Relaxed structures: P4/nmm NaMgAs(001) on P3121 Te(10-10)

6 cells of NaMgAs(001) on 4 of Te(10-10), with [110] along [0001]; the film is strained by −3.5% and −3.6% in the plane and +2.1% along its normal. The learned potential PET-MAD placed the film on the substrate, for up to three pairs of terminations. DFT then relaxed up to 6 Å on each side of the interface, with the rest of the substrate held and the rest of the film rigid, and the same atoms of each slab alone.

The interface (36 As, 36 Mg, 36 Na and 72 Te atoms), relaxed in r2SCAN+rVV10:
180
Lattice="0 5.9503 0 -17.8663 0 0 0 0 57.6" pbc="T T F"
Te -15.118 5.838 7.084
Te -10.651 5.838 7.084
Te -6.184 5.838 7.084
Te -1.718 5.838 7.084
Te -16.798 1.902 7.997
Te -12.331 1.902 7.997
Te -7.864 1.902 7.997
Te -3.398 1.902 7.997
Te -15.049 3.876 9.109
Te -10.583 3.876 9.109
Te -6.116 3.876 9.109
Te -1.65 3.876 9.109
Te -17.294 5.936 11.005
Te -12.827 5.936 11.005
Te -8.361 5.936 11.005
Te -3.894 5.936 11.005
Te -14.585 1.983 12.018
Te -10.118 1.983 12.018
Te -5.651 1.983 12.018
Te -1.185 1.983 12.018
Te -17.274 3.967 13.044
Te -12.807 3.967 13.044
Te -8.341 3.967 13.044
Te -3.874 3.967 13.044
Te -15.041 0 14.86
Te -10.574 0 14.86
Te -6.107 0 14.86
Te -1.641 0 14.86
Te -16.818 1.983 15.886
Te -12.351 1.983 15.886
Te -7.885 1.983 15.886
Te -3.418 1.983 15.886
Te -15.041 3.967 16.912
Te -10.574 3.967 16.912
Te -6.107 3.967 16.912
Te -1.641 3.967 16.912
Te -17.274 0 18.728
Te -12.807 0 18.728
Te -8.341 0 18.728
Te -3.874 0 18.728
Te -14.585 1.983 19.754
Te -10.118 1.983 19.754
Te -5.651 1.983 19.754
Te -1.185 1.983 19.754
Te -17.274 3.967 20.78
Te -12.807 3.967 20.78
Te -8.341 3.967 20.78
Te -3.874 3.967 20.78
Te -15.041 0 22.596
Te -10.574 0 22.596
Te -6.107 0 22.596
Te -1.641 0 22.596
Te -16.818 1.983 23.623
Te -12.351 1.983 23.623
Te -7.885 1.983 23.623
Te -3.418 1.983 23.623
Te -15.064 3.972 24.638
Te -10.55 3.975 24.63
Te -6.089 3.98 24.647
Te -1.686 3.963 24.659
Te -12.853 0.039 26.297
Te -8.342 0.076 26.452
Te -17.321 5.889 26.463
Te -3.71 5.809 26.837
Te -14.692 1.937 27.435
Te -10.244 1.999 27.417
Te -1.316 1.772 27.55
Te -5.563 1.758 27.839
Te -12.824 3.933 28.228
Te -17.217 3.908 28.473
Te -8.845 4.199 28.558
Te -4.102 3.637 29.361
Na -10.714 0.005 30.693
Na -4.836 0.276 30.71
Na -16.492 0.032 30.799
Na -1.425 2.826 30.779
Na -7.548 2.776 30.889
Na -13.694 2.859 30.966
As -10.617 2.917 31.913
As -7.628 5.895 31.911
As -1.685 5.885 31.902
As -16.549 2.9 31.973
As -4.649 2.911 31.998
As -13.6 5.901 31.971
Mg -9.143 1.43 33.514
Mg -3.114 1.401 33.537
Mg -0.183 1.413 33.55
Mg -12.094 4.415 33.532
Mg -9.137 4.412 33.497
Mg -6.17 4.444 33.527
Mg -3.127 4.433 33.529
Mg -0.187 4.407 33.523
Mg -15.068 1.418 33.598
Mg -12.097 1.431 33.552
Mg -6.189 1.394 33.577
Mg -15.072 4.414 33.568
As -7.611 2.932 35.126
As -1.695 2.921 35.146
As -4.652 5.897 35.13
As -13.577 2.929 35.175
As -16.589 5.88 35.177
As -10.586 5.892 35.157
Na -16.565 2.919 36.188
Na -10.609 2.919 36.188
Na -4.654 2.919 36.188
Na -13.587 5.894 36.188
Na -7.632 5.894 36.188
Na -1.676 5.894 36.188
Na -13.587 2.921 38.139
Na -7.631 2.921 38.139
Na -1.676 2.921 38.139
Na -16.564 5.896 38.139
Na -10.609 5.896 38.139
Na -4.653 5.896 38.139
As -16.563 2.919 39.179
As -10.608 2.919 39.179
As -4.652 2.919 39.179
As -13.586 5.894 39.179
As -7.63 5.894 39.179
As -1.675 5.894 39.179
Mg -15.075 1.433 40.78
Mg -12.098 1.433 40.78
Mg -9.12 1.433 40.78
Mg -6.143 1.433 40.78
Mg -3.164 1.433 40.78
Mg -0.187 1.433 40.78
Mg -15.076 4.409 40.78
Mg -12.097 4.408 40.78
Mg -9.12 4.409 40.78
Mg -6.142 4.408 40.78
Mg -3.165 4.409 40.78
Mg -0.186 4.408 40.78
As -13.586 2.92 42.38
As -7.631 2.92 42.38
As -1.676 2.92 42.38
As -16.564 5.895 42.38
As -10.609 5.895 42.38
As -4.653 5.895 42.38
Na -16.565 2.919 43.42
Na -10.609 2.919 43.42
Na -4.654 2.919 43.42
Na -13.587 5.894 43.42
Na -7.632 5.894 43.42
Na -1.676 5.894 43.42
Na -13.587 2.921 45.371
Na -7.631 2.921 45.371
Na -1.676 2.921 45.371
Na -16.564 5.896 45.371
Na -10.609 5.896 45.371
Na -4.653 5.896 45.371
As -16.57 2.921 46.369
As -10.614 2.921 46.369
As -4.659 2.921 46.369
As -13.592 5.897 46.369
As -7.636 5.897 46.369
As -1.681 5.897 46.369
Mg -15.081 1.435 47.963
Mg -12.105 1.434 47.963
Mg -9.126 1.435 47.963
Mg -6.149 1.434 47.963
Mg -3.17 1.435 47.963
Mg -0.194 1.434 47.963
Mg -15.083 4.409 47.963
Mg -12.104 4.41 47.963
Mg -9.127 4.409 47.963
Mg -6.148 4.41 47.963
Mg -3.172 4.409 47.963
Mg -0.193 4.41 47.963
As -13.592 2.922 49.578
As -7.637 2.922 49.578
As -1.681 2.922 49.578
As -16.57 5.897 49.578
As -10.614 5.897 49.578
As -4.659 5.897 49.578
Na -16.57 2.925 50.516
Na -10.614 2.925 50.516
Na -4.659 2.925 50.516
Na -13.592 5.9 50.516
Na -7.637 5.9 50.516
Na -1.681 5.9 50.516

The strained slab of P4/nmm NaMgAs(001) alone (36 As, 36 Mg and 36 Na atoms), relaxed in r2SCAN+rVV10:
108
Lattice="0 5.9503 0 -17.8663 0 0 0 0 33.6" pbc="T T F"
Na -13.598 2.921 7.003
Na -7.642 2.921 7.003
Na -1.687 2.921 7.003
Na -16.575 5.896 7.003
Na -10.62 5.896 7.003
Na -4.665 5.896 7.003
As -16.575 2.92 7.952
As -10.62 2.92 7.952
As -4.665 2.92 7.952
As -13.598 5.895 7.952
As -7.642 5.895 7.952
As -1.687 5.895 7.952
Mg -15.086 1.432 9.577
Mg -12.109 1.432 9.577
Mg -9.131 1.432 9.577
Mg -6.153 1.432 9.577
Mg -3.175 1.432 9.577
Mg -0.198 1.432 9.577
Mg -15.086 4.407 9.577
Mg -12.109 4.407 9.577
Mg -9.131 4.407 9.577
Mg -6.153 4.407 9.577
Mg -3.175 4.407 9.577
Mg -0.198 4.407 9.577
As -13.598 2.919 11.178
As -7.642 2.919 11.178
As -1.687 2.919 11.178
As -16.575 5.894 11.178
As -10.62 5.894 11.178
As -4.665 5.894 11.178
Na -16.575 2.918 12.209
Na -10.619 2.918 12.209
Na -4.664 2.918 12.209
Na -13.597 5.893 12.209
Na -7.642 5.893 12.209
Na -1.686 5.893 12.209
Na -13.597 2.919 14.16
Na -7.641 2.919 14.16
Na -1.686 2.919 14.16
Na -16.574 5.894 14.16
Na -10.619 5.894 14.16
Na -4.663 5.894 14.16
As -16.573 2.918 15.2
As -10.618 2.918 15.2
As -4.662 2.918 15.2
As -13.596 5.893 15.2
As -7.64 5.893 15.2
As -1.685 5.893 15.2
Mg -15.085 1.432 16.801
Mg -12.108 1.432 16.8
Mg -9.13 1.432 16.801
Mg -6.153 1.432 16.8
Mg -3.174 1.432 16.801
Mg -0.197 1.432 16.8
Mg -15.086 4.407 16.8
Mg -12.107 4.407 16.801
Mg -9.13 4.407 16.8
Mg -6.152 4.407 16.801
Mg -3.175 4.407 16.8
Mg -0.197 4.407 16.801
As -13.596 2.918 18.4
As -7.641 2.918 18.4
As -1.686 2.918 18.4
As -16.574 5.893 18.4
As -10.619 5.893 18.4
As -4.663 5.893 18.4
Na -16.575 2.918 19.441
Na -10.619 2.918 19.441
Na -4.664 2.918 19.441
Na -13.597 5.893 19.441
Na -7.642 5.893 19.441
Na -1.686 5.893 19.441
Na -13.597 2.919 21.392
Na -7.641 2.919 21.392
Na -1.686 2.919 21.392
Na -16.574 5.894 21.392
Na -10.619 5.894 21.392
Na -4.663 5.894 21.392
As -16.579 2.92 22.39
As -10.624 2.92 22.39
As -4.669 2.92 22.39
As -13.602 5.895 22.39
As -7.646 5.895 22.39
As -1.691 5.895 22.39
Mg -15.091 1.433 23.983
Mg -12.115 1.433 23.984
Mg -9.136 1.433 23.983
Mg -6.16 1.433 23.984
Mg -3.18 1.433 23.983
Mg -0.204 1.433 23.984
Mg -15.093 4.408 23.984
Mg -12.114 4.409 23.983
Mg -9.137 4.408 23.984
Mg -6.158 4.409 23.983
Mg -3.182 4.408 23.984
Mg -0.203 4.409 23.983
As -13.602 2.921 25.598
As -7.647 2.921 25.598
As -1.691 2.921 25.598
As -16.58 5.896 25.598
As -10.624 5.896 25.598
As -4.669 5.896 25.598
Na -16.58 2.924 26.537
Na -10.624 2.924 26.537
Na -4.669 2.924 26.537
Na -13.602 5.899 26.537
Na -7.647 5.899 26.537
Na -1.691 5.899 26.537
